Relaxed point defects in Zn2GeSiN4 (P21)

Each is one defect in a periodic cell, named by the atoms that it adds and removes. Nearby atoms may have rearranged, and its site needn't be the most stable one. Unless it was free, the lattice is the bulk crystal's, which may come from another functional.

Co in place of one Zn atom (CoGe8N32Si8Zn15, charge -1, atomic moments summing to 1.9 μB), loosely relaxed in HSE06:
64
Lattice="-5.3192 5.0975 -6.3381 -5.3192 -5.0975 -6.3381 -5.3658 5.0975 6.3457" pbc="T T T"
Zn -10.227 -0.003 -10.321
N -7.63 1.863 -8.829
Ge -7.583 0.036 -8.685
Zn -11.043 2.55 -8.679
N -8.608 -0.518 -7.226
Si -10.274 -0.009 -7.111
N -10.422 1.703 -6.956
Co -8.485 2.534 -7.035
N -5.622 -0.814 -5.735
N -10.982 4.3 -5.732
N -5.619 4.282 -5.73
Si -5.722 -2.558 -5.57
Zn -7.518 0.01 -5.579
Si -11.022 2.545 -5.588
Si -5.709 2.533 -5.56
Zn -12.856 5.105 -5.57
Zn -7.526 5.07 -5.59
N -7.381 -3.062 -5.454
N -7.33 2.002 -5.394
N -12.709 2.052 -5.447
N -4.847 -3.052 -4.14
N -10.193 2.039 -4.126
N -4.819 2.044 -4.132
Zn -10.255 -0.004 -3.981
Zn -4.904 -0.002 -3.982
Ge -8.408 2.57 -4.028
Zn -10.256 5.096 -3.984
N -8.344 -0.688 -3.881
N -13.683 4.418 -3.876
N -8.347 4.42 -3.88
N -7.687 1.872 -2.455
N -2.311 1.871 -2.458
N -7.662 6.965 -2.459
Zn -11.093 2.546 -2.355
Zn -5.769 2.532 -2.367
Ge -7.606 0.026 -2.347
Ge -2.271 0.013 -2.336
Ge -7.6 5.115 -2.346
Zn -11.12 7.646 -2.335
N -5.822 -0.496 -2.205
N -11.161 4.597 -2.194
N -5.821 4.576 -2.211
N -8.629 -0.511 -0.884
N -3.283 -0.459 -0.881
N -8.622 4.591 -0.879
Si -10.291 -0.011 -0.763
Si -4.935 -0.009 -0.767
Zn -3.159 2.542 -0.769
Zn -8.499 2.555 -0.767
Si -10.286 5.093 -0.762
Zn -8.477 7.648 -0.758
N -10.384 1.734 -0.599
N -5.052 1.744 -0.611
N -10.366 6.836 -0.596
N -5.651 4.28 0.607
Si -5.749 2.539 0.766
Zn -7.526 5.119 0.772
N -7.413 2.044 0.872
N -4.874 2.047 2.203
Ge -3.087 2.561 2.344
Ge -8.424 2.566 2.352
Ge -8.408 7.668 2.352
N -8.359 4.418 2.456
N -5.843 4.597 4.141

Co in place of one Zn atom (CoGe8N32Si8Zn15, charge +3), loosely relaxed in HSE06:
64
Lattice="-5.3192 5.0975 -6.3381 -5.3192 -5.0975 -6.3381 -5.3658 5.0975 6.3457" pbc="T T T"
Zn -10.223 -0.013 -10.322
Ge -7.586 -0.05 -8.656
Zn -11.087 2.557 -8.749
N -7.77 1.909 -8.629
N -8.584 -0.556 -7.203
N -8.617 4.327 -7.225
Si -10.227 -0.071 -7.105
Co -8.477 2.511 -7.081
N -10.165 1.801 -6.926
N -5.63 -0.812 -5.73
N -10.981 4.288 -5.694
N -5.625 4.299 -5.748
Si -5.72 -2.562 -5.583
Zn -7.508 -0.077 -5.575
N -7.492 2.106 -5.629
Si -5.68 2.576 -5.627
Zn -12.881 5.086 -5.558
N -7.386 -3.083 -5.456
N -12.696 2.015 -5.473
Si -11.061 2.578 -5.505
Zn -7.47 5.105 -5.522
N -4.892 2.046 -4.168
N -4.85 -3.067 -4.14
N -10.208 2.03 -4.105
Zn -10.24 -0.024 -3.98
Zn -4.927 0.001 -3.987
Ge -8.465 2.591 -3.956
Zn -10.249 5.111 -3.962
N -8.331 -0.685 -3.886
N -13.687 4.392 -3.859
N -8.336 4.418 -3.874
N -2.371 1.806 -2.451
N -7.634 1.865 -2.495
Ge -2.224 -0.03 -2.384
N -7.64 6.96 -2.441
Ge -7.604 0.009 -2.347
Zn -11.136 2.535 -2.327
Zn -5.736 2.544 -2.347
Ge -7.595 5.111 -2.323
Zn -11.05 7.653 -2.336
N -5.82 -0.522 -2.206
N -11.17 4.605 -2.204
N -5.801 4.62 -2.19
N -8.621 -0.502 -0.881
N -8.63 4.567 -0.882
Si -5.007 -0.059 -0.754
Si -10.279 0.007 -0.775
Zn -8.49 2.54 -0.761
Zn -3.153 2.507 -0.751
Si -10.287 5.081 -0.761
Zn -8.481 7.66 -0.769
N -10.376 1.746 -0.614
N -5.021 1.679 -0.584
N -10.379 6.832 -0.621
N -5.637 4.277 0.607
Zn -7.53 5.079 0.749
Si -5.725 2.523 0.795
N -7.393 2.014 0.944
N -4.872 2.047 2.243
Ge -8.47 2.592 2.333
Ge -8.442 7.632 2.336
Ge -3.075 2.558 2.358
N -8.377 4.416 2.452
N -5.829 4.578 4.133

Co in place of one Zn atom (CoGe8N32Si8Zn15, charge -3), loosely relaxed in HSE06:
64
Lattice="-5.3192 5.0975 -6.3381 -5.3192 -5.0975 -6.3381 -5.3658 5.0975 6.3457" pbc="T T T"
Zn -10.23 -0.02 -10.313
N -7.652 1.877 -8.775
Ge -7.594 0.047 -8.664
Zn -10.924 2.591 -8.648
N -8.589 -0.611 -7.237
Si -10.262 -0.14 -7.127
Co -9.079 2.852 -7.098
N -10.454 1.499 -6.943
N -5.602 -0.815 -5.745
Si -10.846 2.626 -5.676
N -5.592 4.274 -5.744
Si -5.709 -2.557 -5.581
Zn -7.531 0.019 -5.615
Si -5.691 2.52 -5.573
N -11.119 4.404 -5.631
Zn -12.926 5.143 -5.561
Zn -7.486 5.078 -5.579
N -7.363 -3.051 -5.451
N -12.635 2.076 -5.483
N -7.292 1.977 -5.414
N -4.832 -3.071 -4.172
N -4.773 2.045 -4.159
N -10.179 2.041 -4.12
Ge -8.404 2.585 -4.102
Zn -10.25 0.004 -4.038
Zn -4.895 0.005 -3.987
Zn -10.259 5.105 -3.973
N -8.351 -0.687 -3.906
N -13.699 4.425 -3.853
N -8.336 4.437 -3.89
N -7.718 1.911 -2.483
N -2.278 1.875 -2.496
N -7.611 6.962 -2.469
Ge -2.231 0.022 -2.364
Ge -7.629 0.067 -2.38
Zn -5.753 2.43 -2.362
Zn -11.07 2.559 -2.381
Ge -7.57 5.109 -2.353
N -5.87 -0.434 -2.266
Zn -11.144 7.639 -2.321
N -5.82 4.48 -2.24
N -11.161 4.606 -2.182
N -8.635 -0.501 -0.912
N -3.174 -0.382 -0.871
N -8.605 4.601 -0.885
Si -4.92 -0.244 -0.756
Si -10.29 -0.013 -0.786
Zn -3.178 2.443 -0.787
Zn -8.485 2.566 -0.773
Si -10.268 5.099 -0.767
Zn -8.415 7.653 -0.763
N -10.386 1.733 -0.617
N -5.045 1.651 -0.605
N -10.332 6.84 -0.61
N -5.649 4.19 0.599
Si -5.739 2.458 0.758
Zn -7.469 5.151 0.759
N -7.433 2.056 0.887
N -4.859 2.038 2.224
Ge -3.07 2.561 2.349
Ge -8.353 7.678 2.304
Ge -8.425 2.569 2.388
N -8.341 4.427 2.437
N -5.812 4.59 4.106

Co in place of one Zn atom (CoGe8N32Si8Zn15, charge -2, atomic moments summing to 1.2 μB), relaxed in HSE06:
64
Lattice="-5.3192 5.0975 -6.3381 -5.3192 -5.0975 -6.3381 -5.3658 5.0975 6.3457" pbc="T T T"
Zn -10.219 -0.011 -10.316
N -7.655 1.888 -8.769
Ge -7.588 0.063 -8.66
Zn -11.032 2.566 -8.673
N -8.62 -0.543 -7.229
Si -10.274 -0.006 -7.114
N -10.435 1.704 -6.97
Co -8.483 2.58 -6.695
N -5.591 -0.832 -5.738
N -11.007 4.312 -5.736
N -5.594 4.269 -5.725
Si -5.711 -2.569 -5.565
Zn -7.506 -0.052 -5.593
Si -11 2.546 -5.574
Si -5.637 2.508 -5.579
Zn -7.536 5.034 -5.6
Zn -12.866 5.113 -5.578
N -7.377 -3.068 -5.46
N -12.707 2.065 -5.458
N -7.171 1.865 -5.393
Ge -8.491 2.616 -4.254
N -4.844 -3.057 -4.13
N -10.3 2.003 -4.061
N -4.766 2.051 -4.132
Zn -10.274 -0.009 -3.972
Zn -4.898 0.012 -3.987
Zn -10.259 5.096 -3.984
N -8.365 -0.705 -3.898
N -13.663 4.433 -3.863
N -8.35 4.463 -3.868
N -7.736 1.911 -2.566
N -7.644 6.975 -2.463
Ge -7.626 0.075 -2.396
N -2.318 1.863 -2.438
Zn -5.815 2.532 -2.416
Ge -2.28 0.005 -2.327
Zn -11.105 2.55 -2.321
Ge -7.593 5.122 -2.344
Zn -11.139 7.637 -2.309
N -5.843 -0.478 -2.221
N -11.165 4.607 -2.179
N -5.816 4.575 -2.215
N -8.623 -0.487 -0.91
N -3.317 -0.455 -0.896
N -8.604 4.58 -0.874
Si -10.289 -0.016 -0.763
Si -4.962 0 -0.777
Zn -8.486 2.544 -0.823
Zn -3.183 2.526 -0.77
Si -10.261 5.089 -0.763
Zn -8.433 7.676 -0.771
N -10.378 1.725 -0.588
N -5.086 1.752 -0.624
N -10.288 6.834 -0.621
N -5.659 4.281 0.602
Si -5.763 2.544 0.762
Zn -7.526 5.132 0.774
N -7.428 2.052 0.876
N -4.887 2.05 2.198
Ge -3.092 2.545 2.342
Ge -8.421 2.562 2.378
Ge -8.37 7.679 2.362
N -8.355 4.416 2.457
N -5.855 4.581 4.157

Cr in place of one Zn atom (CrGe8N32Si8Zn15, charge +4), loosely relaxed in r2SCAN:
64
Lattice="-5.3192 5.0975 -6.3381 -5.3192 -5.0975 -6.3381 -5.3658 5.0975 6.3457" pbc="T T T"
Zn -10.226 0.001 -10.317
Zn -11.11 2.583 -8.788
Ge -7.574 -0.064 -8.662
N -7.781 1.928 -8.612
N -8.633 4.277 -7.257
N -8.584 -0.537 -7.195
Si -10.241 -0.079 -7.103
Cr -8.513 2.521 -7.114
N -10.159 1.798 -6.891
N -5.629 -0.797 -5.727
N -7.493 2.134 -5.651
N -10.984 4.301 -5.691
N -5.633 4.307 -5.747
Si -5.715 -2.549 -5.59
Zn -7.501 -0.074 -5.571
Si -5.686 2.578 -5.623
Zn -12.882 5.107 -5.559
N -7.384 -3.07 -5.464
N -12.711 2.022 -5.47
Si -11.082 2.589 -5.489
Zn -7.438 5.138 -5.488
N -4.902 2.051 -4.161
N -4.845 -3.064 -4.139
N -10.212 2.03 -4.102
Zn -10.236 -0.01 -3.989
Zn -4.935 0.018 -3.989
Ge -8.456 2.596 -3.954
Zn -10.249 5.124 -3.964
N -8.339 -0.665 -3.892
N -13.697 4.418 -3.871
N -8.344 4.432 -3.892
N -7.629 1.88 -2.483
Ge -2.194 0.009 -2.419
N -2.356 1.841 -2.448
Zn -5.736 2.558 -2.353
N -7.64 6.974 -2.438
Ge -7.607 0.022 -2.345
Zn -11.118 2.554 -2.324
Ge -7.598 5.12 -2.329
Zn -11.003 7.661 -2.342
N -5.81 -0.518 -2.21
N -11.153 4.612 -2.21
N -5.796 4.627 -2.201
N -8.615 -0.503 -0.87
N -8.621 4.573 -0.875
Si -10.27 0.018 -0.772
Si -5.032 -0.027 -0.751
Zn -3.151 2.519 -0.753
Zn -8.485 2.552 -0.775
Si -10.278 5.09 -0.758
Zn -8.477 7.672 -0.772
N -5.014 1.702 -0.596
N -10.37 1.758 -0.622
N -10.38 6.842 -0.627
N -5.648 4.291 0.617
Zn -7.529 5.101 0.739
Si -5.726 2.536 0.786
N -7.394 2.022 0.915
N -4.88 2.048 2.238
Ge -8.46 2.606 2.298
Ge -8.458 7.65 2.335
Ge -3.082 2.569 2.354
N -8.383 4.436 2.443
N -5.817 4.577 4.13

Cr in place of one Zn atom (CrGe8N32Si8Zn15, charge -2, atomic moments summing to 3.3 μB), relaxed in r2SCAN:
64
Lattice="-5.3192 5.0975 -6.3381 -5.3192 -5.0975 -6.3381 -5.3658 5.0975 6.3457" pbc="T T T"
Zn -10.226 -0.014 -10.311
N -7.65 1.889 -8.768
Ge -7.58 0.046 -8.657
Zn -11.037 2.575 -8.667
N -8.619 -0.546 -7.219
Si -10.279 -0.015 -7.106
N -10.435 1.697 -6.957
Cr -8.416 2.618 -6.817
N -5.579 -0.844 -5.731
N -11.013 4.312 -5.734
N -5.599 4.257 -5.715
Si -5.708 -2.577 -5.561
Zn -7.495 -0.092 -5.58
Si -5.628 2.488 -5.575
Zn -12.871 5.118 -5.582
Zn -7.53 5.054 -5.58
N -7.38 -3.073 -5.461
N -12.713 2.065 -5.462
Si -11.006 2.541 -5.549
N -7.139 1.797 -5.403
Ge -8.525 2.641 -4.323
N -4.851 -3.066 -4.115
N -4.766 2.039 -4.117
Zn -10.281 -0.009 -3.966
Zn -4.903 0.012 -3.986
N -10.344 1.979 -4.03
Zn -10.258 5.093 -3.981
N -8.381 -0.71 -3.902
N -13.668 4.444 -3.871
N -8.351 4.492 -3.856
N -7.749 1.927 -2.595
Ge -7.636 0.087 -2.405
N -2.317 1.886 -2.423
Zn -5.832 2.536 -2.424
N -7.628 6.992 -2.444
Ge -2.267 0.028 -2.341
Zn -11.098 2.555 -2.304
Ge -7.587 5.129 -2.329
Zn -11.116 7.632 -2.313
N -5.843 -0.476 -2.228
N -11.153 4.601 -2.178
N -5.805 4.569 -2.215
N -8.623 -0.486 -0.906
N -3.321 -0.421 -0.903
N -8.597 4.57 -0.857
Si -10.292 -0.024 -0.756
Si -4.98 0.015 -0.778
Zn -8.488 2.543 -0.846
Zn -3.19 2.529 -0.761
Si -10.252 5.086 -0.755
Zn -8.427 7.691 -0.767
N -10.376 1.717 -0.584
N -5.09 1.762 -0.627
N -10.267 6.834 -0.628
N -5.665 4.28 0.612
Si -5.769 2.545 0.764
Zn -7.527 5.139 0.774
N -7.434 2.048 0.863
N -4.9 2.039 2.205
Ge -3.096 2.537 2.353
Ge -8.425 2.565 2.364
Ge -8.373 7.683 2.364
N -8.358 4.424 2.451
N -5.851 4.566 4.159

Cr in place of one Zn atom (CrGe8N32Si8Zn15, charge -1, atomic moments summing to 3.9 μB), relaxed in r2SCAN:
64
Lattice="-5.3192 5.0975 -6.3381 -5.3192 -5.0975 -6.3381 -5.3658 5.0975 6.3457" pbc="T T T"
Cr -10.337 0.048 -10.291
N -7.631 1.881 -8.794
Ge -7.602 0.018 -8.693
Zn -11.06 2.528 -8.701
N -8.605 -0.513 -7.205
Si -10.271 -0.014 -7.078
Zn -8.467 2.559 -7.106
N -10.349 1.739 -6.94
N -5.656 4.24 -5.821
N -5.645 -0.792 -5.745
N -10.971 4.287 -5.727
Si -5.715 -2.541 -5.577
Zn -7.515 0.002 -5.571
Si -11.065 2.543 -5.57
Si -5.722 2.537 -5.589
Zn -12.875 5.112 -5.559
N -7.385 -3.047 -5.473
N -12.724 2.026 -5.466
N -7.388 2.023 -5.46
Zn -7.467 5.108 -5.529
N -4.847 -2.939 -4.138
N -10.202 2.04 -4.128
N -4.851 2.022 -4.146
Zn -10.244 0.003 -3.971
Zn -4.899 -0.019 -3.994
Ge -8.41 2.561 -3.995
Zn -10.271 5.091 -3.972
N -8.335 -0.681 -3.879
N -13.649 4.4 -3.889
N -8.373 4.412 -3.878
N -7.661 1.865 -2.452
N -2.321 1.873 -2.448
Zn -5.746 2.544 -2.367
Zn -11.101 2.556 -2.351
N -7.664 6.97 -2.44
Zn -11.09 7.65 -2.352
Ge -7.586 0.012 -2.337
Ge -2.245 0.021 -2.335
Ge -7.588 5.107 -2.345
N -5.798 -0.507 -2.204
N -11.165 4.591 -2.203
N -5.861 4.526 -2.088
N -8.616 -0.514 -0.876
N -3.271 -0.509 -0.863
N -8.636 4.582 -0.874
Si -10.285 -0.012 -0.769
Si -4.937 -0.008 -0.759
Zn -8.492 2.559 -0.768
Zn -3.154 2.56 -0.77
Si -10.294 5.09 -0.772
Zn -8.501 7.652 -0.761
N -10.377 1.741 -0.611
N -5.03 1.737 -0.602
N -10.376 6.829 -0.618
N -5.637 4.288 0.658
Si -5.734 2.542 0.776
Zn -7.529 5.099 0.759
N -7.399 2.041 0.879
N -4.869 2.031 2.214
Ge -8.427 2.584 2.345
Ge -3.079 2.561 2.346
Ge -8.429 7.663 2.345
N -8.345 4.44 2.459
N -5.819 4.598 4.11

Cr in place of one Zn atom (CrGe8N32Si8Zn15, charge +1, atomic moments summing to 2.6 μB), loosely relaxed in r2SCAN:
64
Lattice="-5.3192 5.0975 -6.3381 -5.3192 -5.0975 -6.3381 -5.3658 5.0975 6.3457" pbc="T T T"
Zn -10.235 0.003 -10.322
N -7.666 1.887 -8.838
Ge -7.565 0.004 -8.719
Zn -11.07 2.554 -8.712
N -8.58 -0.452 -7.216
Si -10.261 -0.01 -7.1
Cr -8.425 2.445 -7.11
N -10.299 1.769 -6.919
N -5.637 -0.804 -5.728
N -10.97 4.293 -5.712
N -5.639 4.295 -5.731
Si -5.726 -2.555 -5.58
Si -5.714 2.557 -5.565
Zn -12.859 5.103 -5.577
Zn -7.517 5.099 -5.567
N -7.392 -3.067 -5.467
Zn -7.501 -0.003 -5.546
N -12.72 2.033 -5.463
Si -11.063 2.557 -5.537
N -7.42 2.067 -5.443
N -4.853 -3.056 -4.142
N -10.208 2.041 -4.103
N -4.868 2.04 -4.13
Zn -10.253 -0.002 -3.974
Zn -4.917 -0.001 -3.979
Zn -10.25 5.105 -3.974
N -8.345 -0.674 -3.881
Ge -8.43 2.579 -3.945
N -13.697 4.41 -3.896
N -8.346 4.429 -3.879
Ge -2.257 -0.005 -2.361
N -7.647 1.872 -2.435
N -2.344 1.853 -2.439
N -7.649 6.975 -2.442
Zn -11.079 7.655 -2.359
Ge -7.602 0.015 -2.332
Zn -11.116 2.543 -2.338
Zn -5.745 2.549 -2.342
Ge -7.601 5.12 -2.334
N -5.811 -0.512 -2.203
N -11.153 4.594 -2.207
N -5.805 4.605 -2.198
N -3.283 -0.648 -0.893
N -8.631 -0.518 -0.871
N -8.631 4.588 -0.873
Si -10.291 -0.002 -0.763
Si -4.949 -0.032 -0.762
Zn -8.5 2.56 -0.771
Zn -3.141 2.582 -0.763
Si -10.294 5.094 -0.76
Zn -8.5 7.655 -0.763
N -10.381 1.744 -0.609
N -4.994 1.721 -0.605
N -10.401 6.844 -0.603
N -5.637 4.287 0.61
Si -5.728 2.535 0.763
Zn -7.527 5.107 0.754
N -7.392 2.03 0.852
N -4.88 2.042 2.219
Ge -8.436 2.586 2.285
Ge -8.437 7.649 2.346
Ge -3.085 2.566 2.35
N -8.37 4.432 2.431
N -5.836 4.586 4.134

Cr in place of one Zn atom (CrGe20N80Si20Zn39, charge +2, atomic moments summing to 1.8 μB), relaxed in r2SCAN:
160
Lattice="0.0466 0 -12.6838 -5.3192 10.195 -6.3381 10.6618 5.0975 6.3343" pbc="T T T"
Ge -3.016 7.624 -16.678
Cr -4.856 10.145 -16.652
N -3.074 9.556 -16.556
N -2.266 6.989 -15.13
Ge -2.205 5.115 -15.022
Ge -2.192 10.234 -14.988
N -0.428 9.675 -14.909
N -3.219 9.672 -13.553
N 2.107 9.671 -13.566
Si 0.448 10.185 -13.454
Zn 2.228 12.742 -13.464
Si 0.459 5.078 -13.441
Zn -3.095 7.638 -13.43
Si -4.859 10.209 -13.434
N 0.357 6.824 -13.286
N 0.35 11.931 -13.301
N -0.264 9.38 -12.082
N -0.24 4.252 -12.049
N 5.14 14.525 -11.985
Si -0.369 2.518 -11.947
Zn -2.135 5.098 -11.911
Si -0.351 7.633 -11.915
Zn -2.129 10.198 -11.894
Zn 3.191 10.197 -11.924
Si 4.988 12.707 -11.91
N -2.013 7.119 -11.802
N 3.328 7.122 -11.808
N 3.327 12.246 -11.816
N 0.538 1.863 -10.499
N 0.514 7.135 -10.474
N 0.514 12.23 -10.48
N 5.848 12.252 -10.465
Ge 2.346 2.55 -10.338
Zn 0.454 5.111 -10.319
Ge -3.038 7.656 -10.337
Ge 2.306 7.661 -10.341
Zn -4.894 10.189 -10.32
Zn 0.456 10.187 -10.331
Zn 5.789 10.172 -10.324
Ge 2.296 12.752 -10.339
N 2.346 4.393 -10.236
N -2.99 9.513 -10.228
N 2.366 9.52 -10.235
N 3.056 1.878 -8.78
N -2.289 6.967 -8.791
N 3.046 6.962 -8.796
N 3.05 12.072 -8.793
Zn -0.405 2.565 -8.663
Zn 4.979 2.561 -8.706
Ge -2.234 5.113 -8.687
Ge 3.109 5.108 -8.689
Zn -0.379 7.647 -8.7
Zn 4.955 7.645 -8.702
Ge -2.224 10.209 -8.695
Ge 3.104 10.205 -8.684
Zn 4.947 12.694 -8.686
N -0.437 4.575 -8.554
N 4.903 4.591 -8.558
N -0.441 9.683 -8.551
N 4.899 9.691 -8.55
N 4.953 14.826 -8.647
N 2.088 4.582 -7.219
N 7.433 4.577 -7.217
N -3.252 9.676 -7.212
N 2.083 9.674 -7.214
N 7.437 9.684 -7.218
Zn 2.228 2.576 -7.091
Si 0.427 5.092 -7.106
Si 5.761 5.093 -7.112
Zn -3.121 7.649 -7.118
Zn 2.217 7.646 -7.107
Zn 7.549 7.658 -7.126
Si -4.893 10.213 -7.124
Si 0.423 10.191 -7.112
Si 5.769 10.186 -7.111
Zn 2.211 12.742 -7.106
N 0.338 1.744 -6.957
N 5.678 6.84 -6.955
N 0.333 11.938 -6.956
N 5.68 11.942 -6.961
N 0.323 6.837 -6.949
N 5.046 14.488 -5.777
N -0.284 4.291 -5.73
N 5.055 4.287 -5.738
N -0.301 9.393 -5.727
N 5.06 9.391 -5.735
Si -0.38 2.546 -5.569
Si 4.966 2.539 -5.582
Zn -2.164 5.102 -5.574
Zn 3.171 5.104 -5.574
Zn 8.468 5.113 -5.591
Si -0.372 7.642 -5.57
Si 4.963 7.642 -5.58
Zn -2.153 10.206 -5.607
Zn 3.176 10.2 -5.576
Si 4.961 12.736 -5.585
N 3.303 2.025 -5.468
N 3.302 7.126 -5.47
N 8.643 7.118 -5.472
N -2.049 7.15 -5.461
N 3.302 12.229 -5.472
N 0.491 2.029 -4.14
N 0.49 7.137 -4.135
N 5.832 7.138 -4.138
N 0.494 12.236 -4.135
N 5.828 12.244 -4.144
Ge 2.283 2.561 -3.997
Zn 0.438 5.098 -3.978
Zn 5.756 5.1 -3.996
Ge 2.286 7.658 -3.997
Ge 7.611 7.673 -4.006
Zn 0.449 10.199 -3.991
Zn 5.767 10.199 -3.99
Ge 2.287 12.759 -3.996
N 2.34 4.416 -3.89
N 7.684 4.419 -3.908
N 2.342 9.515 -3.894
N 7.681 9.522 -3.9
N 3.029 1.867 -2.453
N 3.029 6.968 -2.45
N 8.374 6.976 -2.463
N 3.029 12.064 -2.452
Zn -0.409 2.555 -2.379
Zn 4.936 2.55 -2.366
Ge 8.389 5.129 -2.368
Zn -0.386 7.63 -2.352
Zn 4.933 7.652 -2.357
Zn 4.931 12.729 -2.367
Ge 3.092 5.112 -2.348
Ge 3.085 10.206 -2.349
N -0.465 4.587 -2.196
N 4.886 4.589 -2.214
N 4.881 9.695 -2.208
N 4.869 14.767 -2.174
N 2.074 4.573 -0.874
N 7.424 4.579 -0.887
N 7.41 9.688 -0.878
Zn 2.211 2.564 -0.779
Si 5.746 5.095 -0.774
Zn 2.197 7.644 -0.763
Zn 7.532 7.664 -0.765
Si 5.744 10.191 -0.768
N 0.317 1.745 -0.624
N 5.661 6.841 -0.614
N 5.657 11.95 -0.603
N 5.043 4.289 0.605
N 5.032 9.393 0.608
Si 4.956 2.543 0.761
Zn 3.154 5.101 0.765
Zn 8.486 5.116 0.764
Si 4.943 7.639 0.764
N 3.286 2.017 0.871
N 8.621 7.135 0.868
N 5.811 7.145 2.205
Ge 7.599 7.67 2.34
N 7.669 4.423 2.446
Zn 5.759 5.106 2.351
N 7.66 9.533 2.447
N 8.35 6.971 3.884
Ge 8.4 5.116 3.994

Cr in place of one Zn atom (CrGe20N80Si20Zn39, atomic moments summing to 3.3 μB), relaxed in r2SCAN:
160
Lattice="0.0466 0 -12.6838 -5.3192 10.195 -6.3381 10.6618 5.0975 6.3343" pbc="T T T"
Ge -2.995 7.661 -16.682
Cr -4.987 10.137 -16.65
N -2.927 9.5 -16.573
N -2.272 6.967 -15.128
Ge -2.213 5.113 -15.028
Ge -2.212 10.204 -15.027
N -0.414 9.689 -14.885
N 2.117 9.681 -13.559
Si 0.446 5.092 -13.454
N -3.228 9.679 -13.544
Zn 2.235 12.755 -13.458
Zn -3.103 7.655 -13.443
Si -4.886 10.199 -13.406
Si 0.453 10.191 -13.45
N 0.357 6.84 -13.295
N 0.357 11.939 -13.295
N 5.078 14.477 -12.157
N -0.263 4.289 -12.078
N -0.254 9.388 -12.073
Si 4.987 12.74 -11.954
Si -0.363 2.541 -11.925
Zn -2.144 5.104 -11.917
Si -0.351 7.641 -11.917
Zn -2.132 10.201 -11.915
Zn 3.2 10.206 -11.919
N -2.014 7.128 -11.808
N 3.323 7.127 -11.81
N 3.326 12.232 -11.819
N 0.485 2.021 -10.48
N 0.513 7.137 -10.477
N 0.517 12.237 -10.48
N 5.848 12.287 -10.487
Ge 2.287 2.545 -10.341
Zn 0.451 5.097 -10.328
Ge -3.034 7.661 -10.336
Ge 2.304 7.661 -10.339
Zn -4.872 10.21 -10.323
Zn 0.459 10.196 -10.328
Zn 5.79 10.217 -10.334
Ge 2.307 12.761 -10.343
N 2.353 4.406 -10.236
N -2.97 9.519 -10.235
N 2.368 9.52 -10.235
N 3.044 1.867 -8.795
N -2.288 6.969 -8.791
N 3.049 6.968 -8.795
N 3.051 12.072 -8.795
Zn -0.387 2.542 -8.693
Zn 4.951 2.548 -8.707
Ge -2.231 5.112 -8.688
Ge 3.104 5.108 -8.694
Zn -0.381 7.649 -8.699
Zn 4.954 7.655 -8.705
Ge -2.222 10.214 -8.693
Ge 3.11 10.213 -8.688
Zn 4.952 12.752 -8.687
N 4.897 4.588 -8.556
N -0.433 9.689 -8.553
N 4.903 9.698 -8.556
N -0.441 4.585 -8.549
N 4.889 14.801 -8.481
N 2.087 4.579 -7.22
N 7.432 4.585 -7.228
N -3.25 9.682 -7.231
N 2.092 9.681 -7.217
N 7.429 9.682 -7.223
Zn 2.219 2.553 -7.109
Si 0.425 5.092 -7.11
Si 5.766 5.095 -7.118
Zn -3.127 7.658 -7.112
Zn 2.218 7.653 -7.107
Zn 7.551 7.657 -7.121
Si -4.913 10.197 -7.145
Si 0.427 10.191 -7.109
Si 5.767 10.196 -7.112
Zn 2.211 12.752 -7.11
N 0.337 6.84 -6.955
N 5.67 6.843 -6.96
N 0.33 11.939 -6.953
N 5.673 11.945 -6.952
N 0.338 1.751 -6.937
N -0.288 4.298 -5.731
N 5.059 4.294 -5.738
N -0.286 9.388 -5.737
N 5.056 9.391 -5.739
N 5.06 14.491 -5.705
Si 4.968 2.546 -5.581
Si -0.378 2.553 -5.569
Zn -2.171 5.102 -5.579
Zn 3.172 5.104 -5.582
Zn 8.521 5.111 -5.584
Si -0.375 7.641 -5.58
Si 4.964 7.643 -5.582
Zn -2.177 10.198 -5.575
Zn 3.176 10.206 -5.575
Si 4.966 12.744 -5.569
N 3.306 2.033 -5.469
N -2.038 7.122 -5.477
N 3.301 7.129 -5.468
N 8.633 7.136 -5.484
N 3.301 12.231 -5.469
N 0.491 2.051 -4.132
N 0.486 7.142 -4.135
N 5.831 7.14 -4.142
N 0.484 12.234 -4.137
N 5.837 12.231 -4.138
Ge 2.283 2.569 -4
Zn 0.43 5.105 -3.985
Zn 5.779 5.101 -3.992
Ge 2.279 7.664 -3.998
Ge 7.622 7.664 -4.005
Zn 0.424 10.193 -3.984
Zn 5.774 10.195 -3.991
Ge 2.274 12.761 -3.999
N 2.339 4.426 -3.897
N 7.69 4.422 -3.893
N 2.337 9.522 -3.894
N 7.683 9.52 -3.899
N 3.031 1.877 -2.455
N 3.024 6.972 -2.452
N 8.361 6.977 -2.453
N 3.028 12.07 -2.455
Zn -0.411 2.554 -2.361
Zn 4.937 2.554 -2.365
Ge 3.085 5.115 -2.35
Zn 4.934 7.645 -2.363
Zn -0.409 7.652 -2.355
Zn 4.936 12.753 -2.373
Ge 8.418 5.123 -2.338
Ge 3.086 10.212 -2.349
N -0.468 4.592 -2.21
N 4.878 4.594 -2.214
N 4.877 9.683 -2.216
N 4.879 14.795 -2.246
N 2.062 4.579 -0.882
N 7.397 4.582 -0.873
N 7.406 9.677 -0.885
Zn 2.191 2.553 -0.77
Si 5.735 5.094 -0.768
Zn 2.193 7.654 -0.765
Zn 7.533 7.656 -0.768
Si 5.744 10.185 -0.779
N 0.306 1.746 -0.622
N 5.648 6.842 -0.613
N 5.655 11.93 -0.628
N 5.022 4.291 0.606
N 5.035 9.393 0.605
Si 4.935 2.543 0.762
Zn 3.138 5.098 0.765
Zn 8.491 5.107 0.763
Si 4.938 7.644 0.763
N 3.272 2.027 0.872
N 8.62 7.134 0.871
N 5.803 7.142 2.203
Zn 5.744 5.102 2.35
Ge 7.593 7.669 2.338
N 7.648 4.423 2.441
N 7.649 9.529 2.442
N 8.342 6.977 3.881
Ge 8.403 5.118 3.981
